Relaxed structures: Fm-3m Na2O(111) on I4/mmm Sr2TiO4(001)

6 cells of Na2O(111) on 5 of Sr2TiO4(001), with [10-1] along [010]; the film is strained by +0.5% and −3.3% in the plane and +1.2% along its normal. The learned potential PET-MAD placed the film on the substrate, for up to three pairs of terminations. DFT then relaxed up to 6 Å on each side of the interface, with the rest of the substrate held and the rest of the film rigid, and the same atoms of each slab alone.

The interface (72 Na, 96 O, 30 Sr and 15 Ti atoms), relaxed in r2SCAN+rVV10:
213
Lattice="3.8813 0 0 0 19.4065 0 0 0 50.4" pbc="T T F"
O 3.874 -0.001 7.058
O 3.874 3.88 7.058
O 3.874 7.762 7.058
O 3.874 11.643 7.058
O 3.874 15.524 7.058
Sr 1.946 1.946 7.224
Sr 1.946 5.828 7.224
Sr 1.946 9.709 7.224
Sr 1.946 13.59 7.224
Sr 1.946 17.472 7.224
Ti 0.002 0.004 8.998
O 1.937 0.001 9.011
O 3.878 1.942 9.01
Ti 0.002 3.885 8.998
O 1.937 3.882 9.011
O 3.878 5.823 9.01
Ti 0.002 7.767 8.998
O 1.937 7.764 9.011
O 3.878 9.704 9.01
Ti 0.002 11.648 8.998
O 1.937 11.645 9.011
O 3.878 13.585 9.01
Ti 0.002 15.529 8.998
O 1.937 15.526 9.011
O 3.878 17.467 9.01
Sr 1.942 1.944 10.856
Sr 1.942 5.825 10.856
Sr 1.942 9.706 10.856
Sr 1.942 13.588 10.856
Sr 1.942 17.469 10.856
O 3.876 0.001 11.011
O 3.876 3.882 11.011
O 3.876 7.764 11.011
O 3.876 11.645 11.011
O 3.876 15.526 11.011
O 1.941 1.941 13.324
O 1.941 5.822 13.324
O 1.941 9.703 13.324
O 1.941 13.585 13.324
O 1.941 17.466 13.324
Sr 0 0 13.483
Sr 0 3.881 13.483
Sr 0 7.763 13.483
Sr 0 11.644 13.483
Sr 0 15.525 13.483
O 1.941 0 15.313
O 0 1.941 15.313
Ti 1.941 1.941 15.313
O 1.941 3.881 15.313
O 0 5.822 15.313
Ti 1.941 5.822 15.313
O 1.941 7.763 15.313
O 0 9.703 15.313
Ti 1.941 9.703 15.313
O 1.941 11.644 15.313
O 0 13.585 15.313
Ti 1.941 13.585 15.313
O 1.941 15.525 15.313
O 0 17.466 15.313
Ti 1.941 17.466 15.313
Sr 0 0 17.144
Sr 0 3.881 17.144
Sr 0 7.763 17.144
Sr 0 11.644 17.144
Sr 0 15.525 17.144
O 1.941 1.941 17.303
O 1.941 5.822 17.303
O 1.941 9.703 17.303
O 1.941 13.585 17.303
O 1.941 17.466 17.303
O 0.019 -0.001 19.58
O 3.844 3.879 19.592
O 0.033 7.771 19.62
O 0.001 11.644 19.634
O 3.876 15.509 19.598
Sr 1.937 1.947 19.75
Sr 1.94 5.819 19.759
Sr 1.946 9.71 19.775
Sr 1.944 13.57 19.776
Sr 1.947 17.461 19.75
O 3.876 1.93 21.567
Ti 0.007 3.852 21.591
O 1.914 3.875 21.581
O 3.879 5.811 21.596
Ti 3.875 7.745 21.621
O 1.964 7.759 21.612
O 0.003 9.701 21.647
O 1.943 11.641 21.635
Ti 0.013 11.666 21.648
O 0.003 13.593 21.625
Ti 0.011 15.541 21.58
O 1.94 15.531 21.591
O 0.008 17.47 21.551
O 1.954 19.404 21.572
Ti 3.876 19.402 21.557
Sr 2.054 1.867 23.44
Sr 1.93 5.752 23.372
Sr 1.865 9.694 23.366
Sr 1.779 17.499 23.427
O 3.778 3.848 23.528
Sr 2.124 13.698 23.482
O 3.861 15.587 23.536
O 0.051 19.402 23.512
O 0.098 7.71 23.579
O 3.87 11.66 23.608
Na 3.14 16.098 25.639
Na 0.666 0.205 25.663
Na 3.053 3.728 25.712
Na 0.581 12.614 25.683
Na 0.705 7.005 25.846
Na 2.924 9.894 26.165
O 2.691 1.4 26.334
O 2.695 13.96 26.311
O 1.066 17.362 26.328
O 1.008 4.724 26.595
O 2.74 7.824 26.866
O 0.926 10.854 26.9
Na 0.907 2.487 27.235
Na 0.953 15.087 27.17
Na 2.817 18.506 27.181
Na 2.848 5.693 27.469
Na 2.746 12.03 27.56
Na 0.871 8.763 27.686
Na 2.816 1.323 28.835
Na 0.912 17.424 28.802
Na 0.913 4.568 28.982
Na 2.835 14.244 28.971
Na 2.806 7.762 29.173
Na 0.865 10.994 29.158
O 2.843 18.531 29.64
O 0.883 2.359 29.712
O 0.892 15.303 29.695
O 2.842 5.586 29.869
O 2.819 12.12 29.885
O 0.869 8.836 29.965
Na 0.89 0.194 30.501
Na 2.837 16.411 30.54
Na 2.834 3.41 30.582
Na 0.885 13.183 30.639
Na 0.885 6.636 30.679
Na 2.815 9.919 30.692
Na 0.887 2.395 32.218
Na 2.828 5.63 32.218
Na 0.887 8.864 32.218
Na 2.828 12.099 32.218
Na 0.887 15.333 32.218
Na 2.828 18.567 32.218
O 0.887 0.234 33.023
O 2.828 3.468 33.023
O 0.887 6.702 33.023
O 2.828 9.937 33.023
O 0.887 13.171 33.023
O 2.828 16.406 33.023
Na 2.828 1.302 33.825
Na 0.887 4.537 33.825
Na 2.828 7.771 33.825
Na 0.887 11.005 33.825
Na 2.828 14.24 33.825
Na 0.887 17.474 33.825
Na 0.887 0.239 35.408
Na 2.828 3.474 35.408
Na 0.887 6.708 35.408
Na 2.828 9.942 35.408
Na 0.887 13.177 35.408
Na 2.828 16.411 35.408
O 2.828 1.312 36.213
O 0.887 4.546 36.213
O 2.828 7.781 36.213
O 0.887 11.015 36.213
O 2.828 14.249 36.213
O 0.887 17.484 36.213
Na 0.887 2.38 37.015
Na 2.828 5.615 37.015
Na 0.887 8.849 37.015
Na 2.828 12.084 37.015
Na 0.887 15.318 37.015
Na 2.828 18.552 37.015
Na 2.828 1.317 38.597
Na 0.887 4.552 38.597
Na 2.828 7.786 38.597
Na 0.887 11.021 38.597
Na 2.828 14.255 38.597
Na 0.887 17.489 38.597
O 0.891 2.393 39.396
O 2.832 5.628 39.396
O 0.891 8.862 39.396
O 2.832 12.096 39.396
O 0.891 15.331 39.396
O 2.832 18.565 39.396
Na 0.886 0.23 40.193
Na 2.827 3.465 40.193
Na 0.886 6.699 40.193
Na 2.827 9.933 40.193
Na 0.886 13.168 40.193
Na 2.827 16.402 40.193
Na 0.89 2.423 41.77
Na 2.831 5.658 41.77
Na 0.89 8.892 41.77
Na 2.831 12.127 41.77
Na 0.89 15.361 41.77
Na 2.831 18.596 41.77
O 0.889 0.261 42.587
O 2.83 3.496 42.587
O 0.889 6.73 42.587
O 2.83 9.964 42.587
O 0.889 13.199 42.587
O 2.83 16.433 42.587
Na 2.828 1.341 43.428
Na 0.888 4.575 43.428
Na 2.828 7.81 43.428
Na 0.888 11.044 43.428
Na 2.828 14.279 43.428
Na 0.888 17.513 43.428

The strained slab of Fm-3m Na2O(111) alone (72 Na and 36 O atoms), relaxed in r2SCAN+rVV10:
108
Lattice="3.8813 0 0 0 19.4065 0 0 0 30.72" pbc="T T F"
Na 0.891 0.186 6.541
Na 2.832 3.421 6.542
Na 0.891 6.654 6.541
Na 2.833 9.889 6.541
Na 0.892 13.124 6.54
Na 2.833 16.358 6.54
O 2.832 1.267 7.374
O 0.891 4.501 7.375
O 2.832 7.736 7.374
O 0.892 10.97 7.374
O 2.833 14.205 7.374
O 0.891 17.439 7.374
Na 0.891 2.336 8.178
Na 2.831 5.571 8.178
Na 0.891 8.806 8.177
Na 2.832 12.04 8.177
Na 0.892 15.275 8.177
Na 2.832 18.509 8.178
Na 2.831 1.296 9.762
Na 0.889 4.53 9.762
Na 2.83 7.765 9.762
Na 0.89 10.999 9.761
Na 2.831 14.233 9.761
Na 0.89 17.468 9.761
O 0.89 2.367 10.571
O 2.83 5.601 10.571
O 0.89 8.836 10.571
O 2.83 12.07 10.571
O 0.89 15.305 10.571
O 2.83 18.539 10.571
Na 0.889 0.204 11.377
Na 2.829 3.438 11.377
Na 0.889 6.673 11.377
Na 2.83 9.907 11.377
Na 0.889 13.142 11.377
Na 2.83 16.376 11.376
Na 0.888 2.397 12.957
Na 2.829 5.632 12.957
Na 0.888 8.866 12.957
Na 2.829 12.101 12.957
Na 0.888 15.335 12.957
Na 2.829 18.569 12.957
O 0.888 0.235 13.762
O 2.828 3.47 13.762
O 0.888 6.704 13.762
O 2.828 9.939 13.762
O 0.888 13.173 13.762
O 2.828 16.408 13.762
Na 2.829 1.304 14.564
Na 0.888 4.538 14.564
Na 2.829 7.773 14.564
Na 0.888 11.007 14.564
Na 2.829 14.242 14.564
Na 0.888 17.476 14.564
Na 0.888 0.241 16.147
Na 2.829 3.475 16.147
Na 0.888 6.71 16.147
Na 2.829 9.944 16.147
Na 0.888 13.179 16.147
Na 2.829 16.413 16.147
O 2.828 1.314 16.952
O 0.888 4.548 16.952
O 2.828 7.783 16.952
O 0.888 11.017 16.952
O 2.828 14.251 16.952
O 0.888 17.486 16.952
Na 0.888 2.382 17.754
Na 2.829 5.617 17.754
Na 0.888 8.851 17.754
Na 2.829 12.085 17.754
Na 0.888 15.32 17.754
Na 2.829 18.554 17.754
Na 2.829 1.319 19.337
Na 0.888 4.554 19.337
Na 2.829 7.788 19.337
Na 0.888 11.023 19.337
Na 2.829 14.257 19.337
Na 0.888 17.491 19.337
O 0.891 2.395 20.136
O 2.832 5.629 20.136
O 0.891 8.864 20.136
O 2.832 12.098 20.136
O 0.891 15.333 20.136
O 2.832 18.567 20.136
Na 0.887 0.232 20.933
Na 2.828 3.466 20.933
Na 0.887 6.701 20.933
Na 2.828 9.935 20.933
Na 0.887 13.17 20.933
Na 2.828 16.404 20.933
Na 0.891 2.425 22.509
Na 2.832 5.66 22.509
Na 0.891 8.894 22.509
Na 2.832 12.129 22.509
Na 0.891 15.363 22.509
Na 2.832 18.597 22.509
O 0.89 0.263 23.326
O 2.831 3.498 23.326
O 0.89 6.732 23.326
O 2.831 9.966 23.326
O 0.89 13.201 23.326
O 2.831 16.435 23.326
Na 2.829 1.343 24.167
Na 0.888 4.577 24.167
Na 2.829 7.812 24.167
Na 0.888 11.046 24.167
Na 2.829 14.28 24.167
Na 0.888 17.515 24.167
